Relaxed structures: P63/mmc WSe2(0001) on R-3 La4Ti3O12(0001)

3 cells of WSe2(0001) on 1 of La4Ti3O12(0001), with [01-10] along [1-210]; the film is strained by −2.9% and −2.9% in the plane and +1.8% along its normal. The learned potential PET-MAD placed the film on the substrate, for up to three pairs of terminations. DFT then relaxed up to 6 Å on each side of the interface, with the rest of the substrate held and the rest of the film rigid, and the same atoms of each slab alone.

The interface (12 La, 36 O, 24 Se, 9 Ti and 12 W atoms), relaxed in r2SCAN+rVV10:
93
Lattice="5.5496 0 0 -2.7748 4.8061 0 0 0 64" pbc="T T F"
O 3.93 0.423 6.907
O 1.173 1.196 6.909
La 0 3.211 6.878
O 3.224 3.193 6.908
Ti 2.774 1.603 7.688
La 5.548 0.001 8.816
O -1.185 2.112 9.028
O 1.534 2.727 9.021
O -0.358 4.768 9.019
Ti 0 3.204 10.159
O 0.339 1.615 11.213
O -1.54 3.713 11.216
O 1.22 4.294 11.205
La 2.775 1.602 11.312
Ti 0 0 12.495
O 1.602 0.502 13.311
O 4.314 1.136 13.311
O 2.409 3.168 13.311
La 0 3.204 13.613
La 2.775 1.602 15.312
O 0.366 1.638 15.614
O -1.539 3.67 15.614
O 1.173 4.304 15.614
Ti 0 0 16.429
La 0 3.204 17.613
O 1.549 0.525 17.73
O 4.321 1.079 17.73
O 2.454 3.202 17.73
Ti 2.775 1.602 18.809
O 3.095 0.002 19.889
O 1.229 2.125 19.889
O 4.001 2.679 19.889
La 0 0 20.006
Ti 0 3.204 21.189
O -0.366 1.566 22.005
O 1.602 3.706 22.005
O -1.235 4.34 22.005
La 2.775 1.602 22.307
La 0 0 24.006
O 3.141 0.036 24.308
O 1.236 2.068 24.308
O 3.948 2.702 24.308
Ti 0 3.204 25.123
La 2.775 1.601 26.314
O -0.325 1.594 26.415
O 1.561 3.725 26.412
O -1.225 4.289 26.42
Ti 2.774 4.805 27.466
O 4.011 0.488 28.59
O 1.19 1.087 28.594
O 3.118 3.23 28.594
La -0.002 3.203 28.786
Ti 2.773 1.601 29.924
O 2.329 0.014 30.722
O 4.37 2.007 30.721
O 1.624 2.778 30.726
La 2.774 4.804 30.769
Se 0.913 1.595 33.688
Se 3.69 3.194 33.687
Se 0.912 4.796 33.687
W 2.763 1.593 35.384
W -0.012 3.195 35.385
W 2.763 4.797 35.398
Se 0.915 1.596 37.09
Se 3.69 3.192 37.09
Se 0.909 4.797 37.09
Se 4.594 1.588 40.507
Se 1.82 3.19 40.507
Se -0.955 4.792 40.507
W 2.743 1.589 42.208
W -0.031 3.191 42.208
W 2.743 4.793 42.208
Se 4.594 1.589 43.908
Se 1.819 3.191 43.908
Se -0.955 4.793 43.908
Se 2.744 1.587 47.167
Se -0.031 3.189 47.167
Se 2.744 4.791 47.167
W 4.594 1.587 48.867
W 1.819 3.189 48.867
W -0.956 4.791 48.867
Se 2.745 1.587 50.568
Se -0.03 3.189 50.568
Se 2.745 4.791 50.568
Se 4.601 1.576 53.902
Se 1.827 3.178 53.902
Se -0.948 4.78 53.902
W 2.751 1.578 55.599
W -0.024 3.18 55.599
W 2.751 4.782 55.599
Se 4.604 1.577 57.302
Se 1.829 3.18 57.302
Se -0.946 4.782 57.302

The strained slab of P63/mmc WSe2(0001) alone (24 Se and 12 W atoms), relaxed in r2SCAN+rVV10:
36
Lattice="5.5496 0 0 -2.7748 4.8061 0 0 0 38.4" pbc="T T F"
Se 0.871 1.586 7.423
Se 3.646 3.188 7.423
Se 0.871 4.79 7.423
W 2.721 1.586 9.122
W -0.053 3.188 9.122
W 2.721 4.79 9.122
Se 0.872 1.586 10.821
Se 3.646 3.188 10.821
Se 0.872 4.79 10.821
Se 4.573 1.588 14.124
Se 1.798 3.191 14.124
Se -0.977 4.793 14.124
W 2.722 1.589 15.825
W -0.053 3.191 15.825
W 2.722 4.793 15.825
Se 4.573 1.589 17.526
Se 1.798 3.191 17.526
Se -0.977 4.793 17.526
Se 2.722 1.587 20.785
Se -0.052 3.189 20.785
Se 2.722 4.792 20.785
W 4.573 1.587 22.485
W 1.798 3.189 22.485
W -0.977 4.791 22.485
Se 2.724 1.587 24.185
Se -0.051 3.189 24.185
Se 2.724 4.791 24.185
Se 4.58 1.576 27.519
Se 1.805 3.178 27.519
Se -0.97 4.78 27.519
W 2.729 1.578 29.217
W -0.046 3.18 29.217
W 2.729 4.782 29.217
Se 4.583 1.578 30.92
Se 1.808 3.18 30.92
Se -0.967 4.782 30.92
